Relaxed structures: Pnma NiSi(111) on P6/mmm MgB2(10-10)

2 cells of NiSi(111) on 7 of MgB2(10-10), with [10-1] along [1-21-6]; the film is strained by +1.1% and −2.4% in the plane and +0.5% along its normal. The learned potential PET-MAD placed the film on the substrate, for up to three pairs of terminations. DFT then relaxed up to 6 Å on each side of the interface, with the rest of the substrate held and the rest of the film rigid, and the same atoms of each slab alone.

The interface (70 B, 35 Mg, 40 Ni and 40 Si atoms), relaxed in r2SCAN+rVV10:
185
Lattice="3.0675 6.9829 0 -9.2025 3.4914 0 0 0 38.4" pbc="T T F"
Mg -7.676 3.494 7.089
Mg -4.609 3.494 7.089
Mg -1.541 3.494 7.089
Mg 1.526 3.494 7.089
Mg -4.609 6.986 7.089
Mg -1.541 6.986 7.089
Mg 1.526 6.986 7.089
B -3.069 1.744 8.02
B -0.002 1.744 8.02
B -6.137 5.236 8.02
B -3.069 5.236 8.02
B -0.002 5.236 8.02
B -6.137 8.727 8.02
B -3.069 8.727 8.02
B -4.604 1.746 8.784
B -1.536 1.746 8.784
B -7.671 5.238 8.784
B -4.604 5.238 8.784
B -1.537 5.238 8.784
B 1.531 5.238 8.784
B -4.604 8.729 8.784
Mg -0.002 0 9.729
Mg -6.137 3.492 9.729
Mg -3.069 3.492 9.729
Mg -0.002 3.492 9.729
Mg -6.137 6.983 9.729
Mg -3.069 6.983 9.729
Mg -0.002 6.983 9.729
B -4.602 1.747 10.583
B -1.535 1.747 10.583
B -7.67 5.239 10.583
B -4.602 5.238 10.583
B -1.535 5.239 10.583
B 1.533 5.239 10.583
B -4.602 8.73 10.583
B -3.069 1.747 11.44
B -0.001 1.747 11.44
B -6.136 5.238 11.44
B -3.069 5.238 11.44
B -0.001 5.238 11.44
B -6.136 8.73 11.44
B -3.069 8.73 11.44
Mg -7.669 3.491 12.325
Mg -4.601 3.491 12.325
Mg -1.534 3.491 12.325
Mg 1.534 3.491 12.325
Mg -4.601 6.983 12.325
Mg -1.534 6.983 12.325
Mg 1.534 6.983 12.325
B -3.067 1.746 13.21
B 0 1.746 13.21
B -6.135 5.237 13.21
B -3.068 5.237 13.21
B 0 5.237 13.21
B -6.135 8.729 13.21
B -3.068 8.729 13.21
B -4.601 1.746 14.095
B -1.534 1.746 14.095
B -7.669 5.237 14.095
B -4.601 5.237 14.095
B -1.534 5.237 14.095
B 1.534 5.237 14.095
B -4.601 8.729 14.095
Mg -3.067 6.983 14.947
Mg -9.199 3.49 14.976
Mg -6.14 3.491 14.965
Mg -3.071 3.483 14.957
Mg -0.001 3.478 14.969
Mg -6.135 6.984 14.957
Mg -0.002 6.976 14.961
B -4.605 5.222 15.824
B -1.541 1.741 15.895
B -4.601 1.755 15.865
B -7.694 5.236 15.882
B -1.517 5.21 15.872
B 1.542 5.219 15.909
B -4.604 8.745 15.889
B -3.066 1.756 16.717
B -6.14 5.231 16.682
B -3.079 5.187 16.704
B -3.055 8.771 16.737
B -0.005 1.732 16.755
B -0.012 5.172 16.751
B -6.13 8.736 16.77
Mg -4.593 7 17.489
Mg -1.551 6.954 17.542
Mg -4.615 3.447 17.624
Mg 1.521 3.491 17.634
Mg 1.533 6.945 17.591
Mg -1.535 3.447 17.661
Mg -7.657 3.469 17.722
B -3.077 5.246 18.438
B -6.161 5.337 18.392
B -3.085 1.705 18.519
B -3.04 8.641 18.499
B -0.015 5.138 18.599
B -6.091 8.721 18.648
B -0.021 1.653 18.678
B -4.643 5.356 19.061
B -1.607 1.585 19.339
B -7.646 5.323 19.346
B -1.595 5.319 19.321
B -4.489 8.438 19.341
B -1.482 8.517 19.352
B 1.524 5.162 19.454
Ni -0.167 6.852 19.783
Ni 2.49 6.883 20.088
Ni -6.057 4.596 20.238
Ni -3.384 4.932 20.433
Si -6.05 2.466 20.505
Si -2.979 2.756 20.509
Si -0.078 4.452 20.723
Si -5.941 8.161 20.743
Ni -0.629 2.279 20.973
Ni -3.837 7.551 21.226
Si -8.019 4.273 21.29
Si -1.878 6.205 21.315
Ni -7.437 6.513 21.267
Ni -1.308 8.278 21.475
Si 0.94 7.617 21.642
Si -5.174 5.858 21.763
Ni 1.65 5.445 22.155
Ni -4.482 3.691 22.276
Ni -1.833 4.227 22.44
Ni -4.979 9.414 22.603
Si -0.973 2.155 23.279
Si -4.049 7.346 23.425
Ni -8.024 4.946 23.537
Ni -1.851 6.715 23.584
Si -7.252 7.102 23.587
Si -4.212 1.907 23.686
Si -6.276 3.39 23.718
Si -0.128 5.144 23.674
Ni 0.638 7.3 23.882
Si -3.327 4.865 24.033
Ni -5.51 5.526 23.969
Si 2.76 6.62 24.082
Ni -2.462 2.83 24.828
Ni -5.567 8.069 24.863
Ni 0.104 3.305 25.067
Ni -2.975 8.532 25.12
Si -8.243 4.696 25.811
Si -2.108 6.441 25.811
Ni -6.084 4.052 26.037
Ni 0.051 5.798 26.037
Si -2.254 0.954 26.168
Si -5.321 6.191 26.168
Si -4.317 2.513 26.251
Si 1.818 4.258 26.251
Ni -3.556 4.651 26.382
Ni 2.579 6.397 26.382
Si -1.395 4.008 26.607
Si -4.463 9.245 26.607
Ni -0.538 1.92 27.328
Ni -3.606 7.158 27.328
Ni -7.186 5.897 27.549
Ni -1.051 7.643 27.549
Si -6.342 3.826 28.326
Si -0.207 5.571 28.326
Ni -4.175 3.183 28.484
Ni 1.96 4.929 28.484
Si -2.416 1.652 28.726
Si -3.46 5.302 28.694
Si -5.484 6.89 28.726
Si 2.675 7.048 28.694
Ni -1.654 3.79 28.882
Ni -4.721 9.027 28.882
Si 0.531 3.177 29.043
Si -2.537 8.414 29.043
Ni -7.871 4.553 29.775
Ni -1.736 6.298 29.775
Ni -5.324 5.043 30.105
Ni 0.811 6.789 30.105
Si -4.529 3.034 30.85
Si 1.606 4.78 30.85
Ni -2.359 2.229 30.971
Ni -5.426 7.466 30.971
Ni 0.046 3.009 31.21
Si -1.803 4.382 31.235
Ni -3.021 8.247 31.21
Si -4.87 9.619 31.235
Si -0.507 0.784 31.252
Si -3.575 6.022 31.252
Si -6.999 5.932 31.425
Si -0.864 7.678 31.425

The strained slab of Pnma NiSi(111) alone (40 Ni and 40 Si atoms), relaxed in r2SCAN+rVV10:
80
Lattice="3.0675 6.9829 0 -9.2025 3.4914 0 0 0 25.6" pbc="T T F"
Ni -6.076 4.529 7.14
Ni 0.059 6.275 7.14
Ni -3.545 4.849 7.516
Ni 2.59 6.595 7.516
Si -2.814 2.778 7.845
Si -5.882 8.015 7.845
Si -6.054 2.604 8.158
Si -8 4.316 8.162
Si 0.08 4.35 8.158
Si -1.865 6.062 8.162
Ni -0.608 2.218 8.278
Ni -3.675 7.455 8.278
Ni -7.36 6.431 8.541
Ni -1.225 8.177 8.541
Si -5.175 5.772 8.694
Si 0.96 7.518 8.694
Ni -4.383 3.599 9.454
Ni 1.752 5.344 9.454
Ni -1.841 4.152 9.569
Ni -4.909 9.389 9.569
Si -1.016 2.076 10.439
Si -4.084 7.314 10.439
Ni -8.059 4.87 10.567
Ni -1.924 6.616 10.567
Si -4.229 1.764 10.764
Si -6.281 3.347 10.767
Si -0.146 5.093 10.767
Si -7.296 7.002 10.764
Ni -5.524 5.481 10.952
Ni 0.611 7.227 10.952
Si -3.343 4.854 11.137
Si 2.792 6.6 11.137
Ni -2.52 2.782 11.916
Ni -5.588 8.019 11.916
Ni 0.046 3.252 12.167
Ni -3.021 8.49 12.167
Si -8.3 4.654 12.871
Si -2.165 6.399 12.871
Ni -6.141 4.01 13.096
Ni -0.006 5.756 13.096
Si -2.311 0.912 13.227
Si -5.378 6.149 13.227
Si -4.375 2.47 13.31
Si 1.761 4.216 13.31
Ni -3.613 4.609 13.441
Ni 2.522 6.355 13.441
Si -1.452 3.966 13.666
Si -4.52 9.203 13.666
Ni -0.596 1.878 14.388
Ni -3.663 7.116 14.388
Ni -7.243 5.855 14.609
Ni -1.108 7.601 14.609
Si -6.399 3.784 15.385
Si -0.264 5.529 15.385
Ni -4.232 3.142 15.543
Ni 1.903 4.887 15.543
Si -2.473 1.61 15.785
Si -3.517 5.26 15.754
Si -5.541 6.848 15.785
Si 2.618 7.006 15.754
Ni -1.71 3.748 15.941
Ni -4.778 8.985 15.941
Si 0.474 3.135 16.103
Si -2.594 8.372 16.103
Ni -7.928 4.511 16.834
Ni -1.793 6.256 16.834
Ni -5.381 5.001 17.165
Ni 0.754 6.747 17.165
Si -4.586 2.992 17.91
Si 1.549 4.738 17.91
Ni -2.416 2.187 18.031
Ni -5.483 7.424 18.031
Si -0.564 0.743 18.312
Ni -0.011 2.967 18.27
Si -1.86 4.34 18.294
Si -3.632 5.98 18.312
Ni -3.078 8.205 18.27
Si -4.928 9.577 18.294
Si -7.056 5.89 18.484
Si -0.921 7.636 18.484

The interface (70 B, 35 Mg, 40 Ni and 40 Si atoms), relaxed in r2SCAN+rVV10:
185
Lattice="3.0675 6.9829 0 -9.2025 3.4914 0 0 0 38.4" pbc="T T F"
Mg -7.676 3.494 6.987
Mg -4.609 3.494 6.987
Mg -1.541 3.494 6.987
Mg 1.526 3.494 6.987
Mg -4.609 6.986 6.987
Mg -1.541 6.986 6.987
Mg 1.526 6.986 6.987
B -3.069 1.744 7.917
B -0.002 1.744 7.917
B -6.137 5.236 7.917
B -3.069 5.236 7.917
B -0.002 5.236 7.917
B -6.137 8.727 7.917
B -3.069 8.727 7.917
B -4.604 1.746 8.681
B -1.536 1.746 8.681
B -7.671 5.238 8.681
B -4.604 5.238 8.681
B -1.537 5.238 8.681
B 1.531 5.238 8.681
B -4.604 8.729 8.681
Mg -0.002 0 9.626
Mg -6.137 3.492 9.626
Mg -3.069 3.492 9.626
Mg -0.002 3.492 9.626
Mg -6.137 6.983 9.626
Mg -3.069 6.983 9.626
Mg -0.002 6.983 9.626
B -4.602 1.747 10.48
B -1.535 1.747 10.48
B -7.67 5.239 10.48
B -4.602 5.238 10.48
B -1.535 5.239 10.48
B 1.533 5.239 10.48
B -4.602 8.73 10.48
B -3.069 1.747 11.337
B -0.001 1.747 11.337
B -6.136 5.238 11.337
B -3.069 5.238 11.337
B -0.001 5.238 11.337
B -6.136 8.73 11.337
B -3.069 8.73 11.337
Mg -7.669 3.491 12.222
Mg -4.601 3.491 12.222
Mg -1.534 3.491 12.222
Mg 1.534 3.491 12.222
Mg -4.601 6.983 12.222
Mg -1.534 6.983 12.222
Mg 1.534 6.983 12.222
B -3.067 1.746 13.107
B 0 1.746 13.107
B -6.135 5.237 13.107
B -3.068 5.237 13.107
B 0 5.237 13.107
B -6.135 8.729 13.107
B -3.068 8.729 13.107
B -4.601 1.746 13.993
B -1.534 1.746 13.993
B -7.669 5.237 13.993
B -4.601 5.237 13.993
B -1.534 5.237 13.993
B 1.534 5.237 13.993
B -4.601 8.729 13.993
Mg -0.002 0.003 14.864
Mg -6.137 3.5 14.861
Mg -3.07 3.493 14.853
Mg 0.001 3.485 14.864
Mg -6.135 6.978 14.856
Mg -3.059 6.981 14.865
Mg -0.006 6.98 14.86
B -4.605 5.239 15.735
B -4.611 1.755 15.784
B -1.545 1.753 15.764
B -7.681 5.244 15.765
B -1.513 5.224 15.767
B 1.543 5.223 15.783
B -4.601 8.74 15.792
B -3.065 1.784 16.628
B -0.001 1.751 16.625
B -6.139 5.249 16.615
B -3.064 5.212 16.61
B -6.134 8.717 16.631
B -3.064 8.757 16.644
B 0.007 5.184 16.651
Mg -4.612 3.499 17.523
Mg -1.533 3.469 17.516
Mg -7.662 6.972 17.542
Mg -4.608 6.993 17.451
Mg -1.532 6.988 17.523
Mg 1.499 6.963 17.451
Mg -7.653 3.524 17.55
B -3.086 5.238 18.323
B -3.099 1.725 18.399
B -0.038 1.713 18.445
B -6.162 5.277 18.379
B 0.003 5.207 18.474
B -6.123 8.744 18.461
B -3.051 8.756 18.5
B -4.659 5.326 19.078
B -1.566 1.558 19.151
B -7.691 5.286 19.237
B -1.524 5.279 19.178
B -4.577 8.707 19.196
B 1.55 5.352 19.315
B -1.506 8.639 19.265
Ni 2.78 6.915 19.773
Si -2.864 2.676 20.326
Ni -3.208 4.846 20.259
Si -5.93 7.934 20.435
Si 0.055 4.417 20.514
Si -5.902 2.674 20.623
Ni -0.442 2.251 20.671
Ni -3.657 7.493 20.664
Si -7.685 4.214 21.001
Si -1.657 6.156 21.071
Si -5.126 5.61 21.21
Ni -7.297 6.363 21.173
Si 1.038 7.494 21.228
Ni -1.185 8.214 21.275
Ni 1.764 5.39 21.787
Ni -4.246 3.599 22.109
Ni -1.698 4.122 22.174
Ni -4.803 9.284 22.198
Si -0.809 2.04 22.946
Si -3.894 7.237 22.946
Ni -7.857 4.853 23.245
Ni -1.704 6.639 23.3
Si -6.128 3.3 23.428
Si 0.011 5.066 23.376
Si -7.134 7.055 23.353
Si -4.046 1.787 23.477
Ni -5.348 5.472 23.546
Ni 0.822 7.202 23.554
Si -6.251 10.017 23.736
Si -3.165 4.845 23.768
Ni -2.297 2.75 24.509
Ni -5.382 7.961 24.501
Ni 0.245 3.218 24.759
Ni -2.842 8.437 24.788
Si -8.093 4.61 25.496
Si -1.958 6.356 25.496
Ni -5.934 3.966 25.721
Ni 0.201 5.712 25.721
Si -2.103 0.868 25.852
Si -4.167 2.427 25.935
Si -5.171 6.105 25.852
Si -7.235 7.664 25.935
Ni -3.406 4.566 26.066
Ni 2.729 6.311 26.066
Si -1.245 3.922 26.291
Si -4.313 9.159 26.291
Ni -0.387 1.844 26.991
Ni -3.454 7.082 26.991
Ni -7.031 5.814 27.246
Ni -0.896 7.56 27.246
Si -6.21 3.729 27.999
Si -0.076 5.475 27.999
Ni -4.033 3.095 28.199
Ni 2.102 4.84 28.199
Si -2.252 1.593 28.367
Si -3.303 5.224 28.362
Si -5.319 6.83 28.367
Si 2.832 6.969 28.362
Ni -1.509 3.717 28.579
Ni -4.577 8.954 28.579
Si 0.672 3.073 28.729
Si -2.395 8.31 28.729
Ni -7.742 4.481 29.471
Ni -1.607 6.227 29.471
Ni -5.209 5.005 29.682
Ni 0.926 6.75 29.682
Si -4.372 2.937 30.538
Si 1.763 4.683 30.538
Ni -2.256 2.15 30.622
Ni -5.324 7.387 30.622
Si -0.423 0.75 30.876
Ni 0.141 2.967 30.878
Si -3.49 5.988 30.876
Ni -2.927 8.204 30.878
Si -1.829 4.284 31.026
Si -4.896 9.521 31.026
Si -6.869 5.825 31.21
Si -0.734 7.571 31.21
Ni -6.2 3.717 31.507
Ni -0.065 5.463 31.507

The strained slab of Pnma NiSi(111) alone (40 Ni and 40 Si atoms), relaxed in r2SCAN+rVV10:
80
Lattice="3.0675 6.9829 0 -9.2025 3.4914 0 0 0 25.6" pbc="T T F"
Ni -3.223 4.88 7.132
Ni -6.29 10.117 7.132
Si -2.566 2.771 7.43
Si -5.633 8.008 7.43
Si -7.633 4.347 7.681
Si -1.498 6.093 7.681
Ni -0.37 2.176 7.815
Si -5.933 2.631 7.762
Si 0.201 4.377 7.762
Ni -3.437 7.413 7.814
Si -5.036 5.681 8.118
Ni -7.165 6.469 8.074
Si 1.099 7.427 8.118
Ni -1.03 8.215 8.074
Ni -4.227 3.609 8.976
Ni 1.909 5.354 8.976
Ni -1.68 4.114 9.179
Ni -4.747 9.351 9.179
Si -0.866 2.042 9.954
Si -3.934 7.279 9.954
Ni -7.892 4.881 10.111
Ni -1.757 6.626 10.111
Si -4.071 1.775 10.309
Si -6.116 3.357 10.314
Si 0.019 5.103 10.314
Si -7.138 7.012 10.309
Ni -5.366 5.486 10.475
Ni 0.769 7.232 10.475
Si -3.191 4.865 10.675
Si -6.259 10.102 10.675
Ni -2.36 2.777 11.455
Ni -5.427 8.014 11.455
Ni 0.196 3.254 11.695
Ni -2.872 8.491 11.696
Si -8.146 4.655 12.404
Si -2.011 6.401 12.404
Ni -5.987 4.011 12.629
Ni 0.148 5.757 12.629
Si -2.157 0.913 12.761
Si -4.221 2.472 12.844
Si -5.224 6.15 12.761
Si -7.288 7.709 12.844
Ni -3.459 4.611 12.975
Ni 2.676 6.356 12.975
Si -1.298 3.967 13.199
Si -4.366 9.204 13.199
Ni -0.44 1.889 13.899
Ni -3.508 7.126 13.899
Ni -7.084 5.859 14.155
Ni -0.949 7.605 14.155
Si -6.264 3.774 14.908
Si -0.129 5.52 14.908
Ni -4.086 3.14 15.108
Ni 2.049 4.885 15.108
Si -2.305 1.638 15.276
Si -3.356 5.269 15.27
Si -5.373 6.875 15.276
Si 2.779 7.014 15.27
Ni -1.563 3.762 15.488
Ni -4.63 8.999 15.488
Si 0.619 3.118 15.638
Si -2.449 8.355 15.638
Ni -7.796 4.526 16.379
Ni -1.661 6.272 16.379
Ni -5.262 5.05 16.591
Ni 0.873 6.795 16.591
Si -4.426 2.982 17.447
Si 1.709 4.728 17.447
Ni -2.31 2.195 17.53
Ni -5.377 7.432 17.53
Si -0.476 0.795 17.784
Ni 0.088 3.012 17.786
Si -3.544 6.033 17.784
Ni -2.98 8.249 17.786
Si -1.882 4.329 17.934
Si -4.95 9.566 17.934
Si -6.922 5.87 18.119
Si -0.787 7.616 18.119
Ni -6.254 3.762 18.415
Ni -0.119 5.508 18.415

The interface (70 B, 35 Mg, 40 Ni and 40 Si atoms), relaxed in r2SCAN+rVV10:
185
Lattice="3.0675 6.9829 0 -9.2025 3.4914 0 0 0 38.4" pbc="T T F"
Mg -7.676 3.494 6.815
Mg -4.609 3.494 6.815
Mg -1.541 3.494 6.815
Mg 1.526 3.494 6.815
Mg -4.609 6.986 6.815
Mg -1.541 6.986 6.815
Mg 1.526 6.986 6.815
B -3.069 1.744 7.745
B -0.002 1.744 7.745
B -6.137 5.236 7.745
B -3.069 5.236 7.745
B -0.002 5.236 7.745
B -6.137 8.727 7.745
B -3.069 8.727 7.745
B -4.604 1.746 8.509
B -1.536 1.746 8.509
B -7.671 5.238 8.509
B -4.604 5.238 8.509
B -1.537 5.238 8.509
B 1.531 5.238 8.509
B -4.604 8.729 8.509
Mg -0.002 0 9.454
Mg -6.137 3.492 9.454
Mg -3.069 3.492 9.454
Mg -0.002 3.492 9.454
Mg -6.137 6.983 9.454
Mg -3.069 6.983 9.454
Mg -0.002 6.983 9.454
B -4.602 1.747 10.308
B -1.535 1.747 10.308
B -7.67 5.239 10.308
B -4.602 5.238 10.308
B -1.535 5.239 10.308
B 1.533 5.239 10.308
B -4.602 8.73 10.308
B -3.069 1.747 11.165
B -0.001 1.747 11.165
B -6.136 5.238 11.165
B -3.069 5.238 11.165
B -0.001 5.238 11.165
B -6.136 8.73 11.165
B -3.069 8.73 11.165
Mg -7.669 3.491 12.05
Mg -4.601 3.491 12.05
Mg -1.534 3.491 12.05
Mg 1.534 3.491 12.05
Mg -4.601 6.983 12.05
Mg -1.534 6.983 12.05
Mg 1.534 6.983 12.05
B -3.067 1.746 12.936
B 0 1.746 12.936
B -6.135 5.237 12.936
B -3.068 5.237 12.936
B 0 5.237 12.936
B -6.135 8.729 12.936
B -3.068 8.729 12.936
B -4.601 1.746 13.821
B -1.534 1.746 13.821
B -7.669 5.237 13.821
B -4.601 5.237 13.821
B -1.534 5.237 13.821
B 1.534 5.237 13.821
B -4.601 8.729 13.821
Mg -6.131 3.489 14.688
Mg -3.069 3.492 14.692
Mg 0.003 3.498 14.691
Mg -6.133 6.988 14.695
Mg -3.064 6.983 14.695
Mg -0.004 6.987 14.695
Mg 3.067 6.98 14.687
B -1.546 1.76 15.583
B -7.663 5.239 15.581
B -4.597 5.229 15.588
B -1.52 5.242 15.614
B 1.543 5.244 15.617
B -4.602 8.72 15.594
B -1.535 8.724 15.597
B -0.009 1.748 16.413
B -6.135 5.238 16.428
B -3.076 1.752 16.484
B -3.062 5.229 16.473
B 0.009 5.244 16.475
B -6.136 8.743 16.474
B -3.063 8.733 16.472
Mg -7.667 3.447 17.333
Mg -4.619 3.456 17.349
Mg -1.516 3.502 17.32
Mg -4.61 6.953 17.306
Mg 1.545 7.028 17.325
Mg -7.655 6.993 17.401
Mg -1.511 6.968 17.36
B 0.018 1.766 18.174
B -6.141 5.148 18.215
B -3.045 5.178 18.24
B -3.066 8.683 18.211
B -3.066 1.788 18.278
B 0.032 5.244 18.298
B -6.126 8.772 18.271
B -7.7 5.145 18.886
B -1.496 1.898 18.98
B -4.64 5.134 18.977
B 1.573 5.357 19.047
B -4.599 8.584 19.046
B -1.482 5.248 19.07
B -1.56 8.587 19.105
Si -4.745 6.792 20.102
Si 1.687 7.27 20.175
Ni -3.087 4.973 20.329
Ni -8.31 3.206 20.379
Si -1.214 3.465 20.429
Si -3.211 8.961 20.446
Si -1.519 6.985 20.456
Si -3.686 2.761 20.626
Ni 0.205 5.452 20.557
Si -7.548 5.319 20.797
Si -6.73 8.325 20.87
Ni -5.482 4.084 20.958
Ni 0.208 7.954 21.808
Ni -0.345 1.55 21.905
Ni -5.987 6.431 21.872
Ni -3.347 6.939 21.9
Si -2.659 4.748 22.561
Si -5.665 9.95 22.593
Ni -0.493 4.009 22.709
Ni -3.461 9.359 22.839
Si 0.278 6.075 22.972
Si -5.833 4.519 23.123
Si -7.922 6.082 23.143
Si -1.673 7.802 23.108
Ni -4.077 2.978 23.164
Ni -7.105 8.198 23.238
Si -1.915 2.33 23.408
Si -4.878 7.608 23.462
Ni 1.993 7.186 24.098
Ni -4.076 5.472 24.179
Ni -7.696 4.178 24.42
Ni -1.558 5.906 24.405
Si -0.679 3.839 25.081
Si -3.732 9.094 25.14
Ni -7.717 6.698 25.366
Ni -1.582 8.444 25.366
Si -3.886 3.6 25.498
Si 2.249 5.346 25.498
Si -5.95 5.159 25.581
Si 0.185 6.904 25.581
Ni -2.121 2.06 25.712
Ni -5.189 7.297 25.712
Si 0.04 1.417 25.936
Si -3.028 6.654 25.936
Ni -2.173 4.572 26.633
Ni -5.241 9.809 26.633
Ni -5.742 3.303 26.894
Ni 0.393 5.049 26.894
Si 1.205 2.973 27.654
Si -1.863 8.21 27.654
Ni -5.815 5.828 27.846
Ni 0.32 7.574 27.846
Si -2.005 2.729 28.027
Si -4.034 4.323 28.022
Si 2.102 6.069 28.022
Si -5.073 7.966 28.027
Ni -0.223 1.213 28.214
Ni -3.29 6.45 28.214
Si -7.258 4.02 28.358
Si -1.123 5.766 28.358
Ni -0.305 3.686 29.201
Ni -3.373 8.923 29.201
Ni -3.914 2.496 29.318
Ni -6.982 7.733 29.318
Si -6.178 5.562 30.101
Si -0.043 7.308 30.101
Ni -4.002 4.915 30.254
Ni 2.133 6.661 30.254
Ni -7.692 3.888 30.534
Ni -1.557 5.633 30.534
Si -0.307 1.798 30.608
Si -2.232 3.487 30.584
Si -3.374 7.035 30.608
Si -5.3 8.724 30.584
Si -5.48 3.295 30.921
Si 0.655 5.04 30.921
Ni -7.816 6.475 31.285
Ni -1.681 8.221 31.285
Ni -2.226 1.588 31.659
Ni -5.294 6.825 31.659

The strained slab of Pnma NiSi(111) alone (40 Ni and 40 Si atoms), relaxed in r2SCAN+rVV10:
80
Lattice="3.0675 6.9829 0 -9.2025 3.4914 0 0 0 25.6" pbc="T T F"
Si -4.317 5.426 7.107
Si 1.818 7.172 7.107
Si -0.361 3.519 7.333
Si -7.742 5.371 7.272
Si -1.607 7.117 7.272
Si -3.429 8.756 7.333
Ni -8.282 3.17 7.357
Ni -2.147 4.916 7.357
Si -3.658 3.117 7.645
Ni -5.872 3.904 7.621
Ni 0.263 5.65 7.621
Si -6.725 8.354 7.645
Ni -5.997 6.339 8.435
Ni 0.138 8.085 8.435
Ni -0.371 1.578 8.756
Ni -3.439 6.815 8.756
Si -2.612 4.715 9.505
Si -5.68 9.952 9.505
Ni -0.427 4.087 9.7
Ni -3.494 9.324 9.7
Si -5.807 4.489 9.829
Si 0.328 6.235 9.829
Si -7.848 6.049 9.851
Si -1.713 7.795 9.851
Ni -4.054 2.945 10.034
Ni -7.121 8.182 10.034
Si -1.891 2.306 10.217
Si -4.959 7.543 10.217
Ni -4.102 5.469 11.013
Ni 2.034 7.215 11.013
Ni -7.685 4.204 11.231
Ni -1.55 5.95 11.231
Si -0.694 3.842 11.951
Si -3.762 9.079 11.951
Ni -7.734 6.702 12.18
Ni -1.598 8.447 12.18
Si -3.903 3.603 12.311
Si 2.232 5.349 12.311
Si -5.967 5.162 12.394
Si 0.168 6.908 12.394
Ni -2.138 2.064 12.525
Ni -5.205 7.301 12.525
Si 0.023 1.42 12.75
Si -3.045 6.657 12.75
Ni -2.19 4.576 13.446
Ni -5.257 9.813 13.446
Ni -5.759 3.307 13.707
Ni 0.376 5.052 13.707
Si 1.188 2.977 14.467
Si -1.879 8.214 14.467
Ni -5.832 5.832 14.659
Ni 0.303 7.577 14.659
Si -2.022 2.732 14.84
Si -4.05 4.327 14.835
Si 2.085 6.072 14.835
Si -5.089 7.97 14.84
Ni -0.239 1.217 15.027
Ni -3.307 6.454 15.027
Si -7.275 4.024 15.171
Si -1.14 5.769 15.171
Ni -0.322 3.689 16.014
Ni -3.389 8.926 16.014
Ni -3.931 2.499 16.131
Ni -6.999 7.737 16.131
Si -6.195 5.566 16.914
Si -0.06 7.311 16.914
Ni -4.019 4.918 17.067
Ni 2.116 6.664 17.067
Ni -7.709 3.891 17.347
Ni -1.574 5.637 17.347
Si -0.324 1.802 17.421
Si -2.249 3.49 17.397
Si -3.391 7.039 17.421
Si -5.316 8.728 17.397
Si -5.497 3.298 17.733
Si 0.638 5.044 17.733
Ni -7.833 6.479 18.098
Ni -1.698 8.225 18.098
Ni -2.243 1.592 18.472
Ni -5.311 6.829 18.472
